Relaxed point defects in ScCu3Al2 (Cmmm)

Each is one defect in a periodic cell, named by the atoms that it adds and removes. Nearby atoms may have rearranged, and its site needn't be the most stable one. Unless it was free, the lattice is the bulk crystal's, which may come from another functional.

One Sc vacancy (Al16Cu24Sc7), relaxed in r2SCAN:
47
Lattice="5.1333 0 8.1369 -5.1333 0 8.1369 -5.1333 -8.4655 0" pbc="T T T"
Sc -2.567 -4.233 0
Al -3.847 -6.395 2.028
Al -1.286 -2.07 2.028
Cu -2.567 -7.066 4.068
Cu -5.133 -5.628 4.066
Sc -2.567 -4.233 4.068
Cu 0 -2.837 4.066
Cu -2.567 -1.399 4.068
Sc 0 0 4.176
Al -1.286 -6.395 6.109
Al -6.418 -6.305 6.12
Al -3.849 -6.305 6.12
Cu 0 -4.267 6.114
Cu -5.133 -4.198 6.114
Al -1.284 -2.16 6.12
Al 1.284 -2.16 6.12
Al -3.847 -2.07 6.109
Cu -2.435 0 6.086
Cu 2.435 0 6.086
Cu -7.708 -7.093 8.137
Cu -2.559 -7.093 8.137
Cu 0 -5.696 8.137
Cu -5.133 -5.585 8.137
Sc -2.567 -4.233 8.137
Cu 0 -2.881 8.137
Cu -5.133 -2.769 8.137
Cu -2.574 -1.372 8.137
Cu 2.574 -1.372 8.137
Sc 0 0 8.137
Al -1.286 -6.395 10.165
Al -6.418 -6.305 10.154
Al -3.849 -6.305 10.154
Cu 0 -4.267 10.16
Cu -5.133 -4.198 10.16
Al -1.284 -2.16 10.154
Al 1.284 -2.16 10.154
Al -3.847 -2.07 10.165
Cu -2.435 0 10.188
Cu 2.435 0 10.188
Sc 0 0 12.098
Cu -2.567 -7.066 12.205
Cu -5.133 -5.628 12.208
Sc -2.567 -4.233 12.205
Cu 0 -2.837 12.208
Cu -2.567 -1.399 12.205
Al -3.847 -6.395 14.246
Al -1.286 -2.07 14.246

One Cu vacancy (Al16Cu23Sc8), relaxed in r2SCAN:
47
Lattice="5.1333 0 8.1369 -5.1333 0 8.1369 -5.1333 -8.4655 0" pbc="T T T"
Al -3.844 -6.46 2.034
Al -1.276 -2.114 2.034
Cu -2.567 -7.13 4.039
Cu -5.133 -5.63 4.058
Sc -2.567 -4.254 4.07
Cu 0 -2.835 4.058
Cu -2.567 -1.409 4.067
Sc -0.053 0 4.189
Al -6.419 -6.344 6.11
Al -3.847 -6.344 6.095
Al -1.286 -6.344 6.095
Cu -5.133 -4.233 6.103
Cu 0 -4.233 6.103
Al -3.847 -2.122 6.11
Al -1.286 -2.122 6.11
Al 1.286 -2.122 6.095
Cu -2.567 0 6.106
Cu 2.567 0 6.1
Sc 0.053 0 8.016
Cu -2.567 -7.056 8.139
Cu -5.134 -5.63 8.147
Cu 0 -5.63 8.147
Sc -7.7 -4.254 8.135
Sc -2.567 -4.212 8.135
Cu -5.133 -2.835 8.147
Cu 0 -2.835 8.147
Cu 2.567 -1.409 8.139
Cu -7.7 -7.13 8.166
Cu -2.567 -1.336 8.166
Al -6.423 -6.46 10.171
Al -3.857 -6.351 10.171
Al -1.276 -6.351 10.171
Cu -5.133 -4.233 10.171
Cu 0 -4.233 10.171
Al 1.276 -2.114 10.171
Al -3.844 -2.005 10.171
Al -1.289 -2.005 10.171
Cu 2.567 0 10.171
Cu -2.567 -7.056 12.204
Cu -5.134 -5.63 12.195
Sc -2.567 -4.212 12.207
Cu 0 -2.835 12.195
Cu -2.567 -1.336 12.176
Sc 0.053 0 12.326
Al -3.847 -6.344 14.247
Al -1.286 -2.122 14.232
Sc -0.053 0 16.153

One Al vacancy (Al15Cu24Sc8), relaxed in r2SCAN:
47
Lattice="5.1333 0 8.1369 -5.1333 0 8.1369 -5.1333 -8.4655 0" pbc="T T T"
Al -1.283 -2.116 2.034
Cu -2.609 -7.056 4.062
Cu -5.091 -5.642 4.062
Cu -0.011 -2.836 4.068
Cu -2.555 -1.396 4.068
Sc -2.573 -4.223 4.171
Sc 0.006 -0.009 4.171
Al -6.417 -6.349 6.103
Al -3.85 -6.349 6.124
Al -1.283 -6.349 6.103
Cu -5.13 -4.232 6.106
Cu 0.003 -4.232 6.1
Al -3.85 -2.116 6.103
Al -1.283 -2.116 6.135
Al 1.283 -2.116 6.103
Cu -2.57 -0.001 6.1
Cu 2.564 -0.001 6.106
Sc -5.134 -8.451 8.116
Cu -7.742 -7.056 8.144
Cu -2.524 -7.075 8.147
Cu -5.176 -5.623 8.147
Cu 0.042 -5.642 8.144
Sc -2.566 -4.247 8.116
Cu -5.145 -2.836 8.137
Cu 2.578 -1.396 8.137
Cu 0.014 -2.858 8.155
Cu -2.581 -1.375 8.155
Cu -2.511 -8.457 10.171
Cu -7.795 -8.411 10.171
Al -1.142 -6.389 10.171
Al -6.558 -6.309 10.171
Al -3.85 -6.349 10.171
Cu 0.095 -4.287 10.171
Cu -5.189 -4.241 10.171
Al -3.847 -2.138 10.171
Al -1.283 -2.116 10.171
Al 1.28 -2.094 10.171
Sc -5.134 -8.451 12.226
Cu -2.524 -7.075 12.195
Cu -5.176 -5.623 12.195
Sc -2.566 -4.247 12.226
Cu 0.014 -2.858 12.188
Cu -2.581 -1.375 12.188
Al -3.85 -6.349 14.219
Al -1.283 -2.116 14.208
Sc -2.573 -4.223 16.172
Sc 0.006 -0.009 16.172
